Relaxed structures from a DFT study of gaseous ScCl3(AsH3); name: (arsine)trichloroscandium

They can include metastable forms and fragments. An ion may have rearranged or come apart. Learned potentials proposed many of the starting structures.

The neutral form of ScCl3(AsH3) (1 As, 3 Cl, 3 H and 1 Sc atoms, singlet), relaxed in ωB97X-D3(BJ):
8
pbc="F F F"
Sc -0.84 -1.263 -0.412
Cl 0.833 -2.201 -1.661
Cl -2.487 -0.07 -1.461
Cl -1.151 -1.957 1.748
As 0.624 0.942 0.304
H 1.143 1.845 -0.773
H 1.895 0.733 1.069
H -0.015 1.971 1.187

The cation of ScCl3(AsH3) (1 As, 3 Cl, 3 H and 1 Sc atoms, charge +1, doublet), relaxed in ωB97X-D3(BJ):
8
pbc="F F F"
Sc -1.02 -1.435 -0.875
Cl 1.134 -1.435 -1.6
Cl -1.947 0.584 -1.347
Cl -1.021 -1.721 1.38
As 0.503 0.705 0.43
H 1.052 1.665 -0.572
H 1.653 0.158 1.208
H -0.354 1.479 1.376

The anion of ScCl3(AsH3) (1 As, 3 Cl, 3 H and 1 Sc atoms, charge -1, doublet), relaxed in ωB97X-D3(BJ):
8
pbc="F F F"
Sc -1.043 -1.027 -0.556
Cl 0.91 -1.565 -1.912
Cl -3.123 -1.183 -1.753
Cl -1.277 -1.362 1.847
As 0.731 0.902 0.378
H 1.481 1.855 -0.528
H 1.967 0.43 1.122
H 0.355 1.951 1.401

The neutral form of ScCl2(AsH3) (1 As, 2 Cl, 3 H and 1 Sc atoms, doublet), relaxed in ωB97X-D3(BJ):
7
pbc="F F F"
Sc 1.091 0.706 -1.161
Cl -0.354 1.544 -2.821
Cl 3.161 0.295 -0.116
As -0.615 -0.424 0.643
H -0.879 -1.906 0.709
H -2.052 0.016 0.635
H -0.352 -0.23 2.111

The cation of ScCl2(AsH3) (1 As, 2 Cl, 3 H and 1 Sc atoms, charge +1, singlet), relaxed in ωB97X-D3(BJ):
7
pbc="F F F"
Sc 0.971 0.189 -1.494
Cl 0.085 2.168 -1.922
Cl 2.888 0.024 -0.407
As -0.703 -0.519 0.551
H -0.539 -1.837 1.236
H -2.182 -0.46 0.347
H -0.519 0.435 1.688

The anion of ScCl2(AsH3) (1 As, 2 Cl, 3 H and 1 Sc atoms, charge -1, triplet), relaxed in ωB97X-D3(BJ):
7
pbc="F F F"
Sc 1.304 1.05 -0.802
Cl 0.555 0.456 -3.018
Cl 3.078 0.05 0.492
As -0.761 -0.181 0.519
H -1.142 -1.677 0.597
H -2.166 0.27 0.201
H -0.868 0.031 2.01
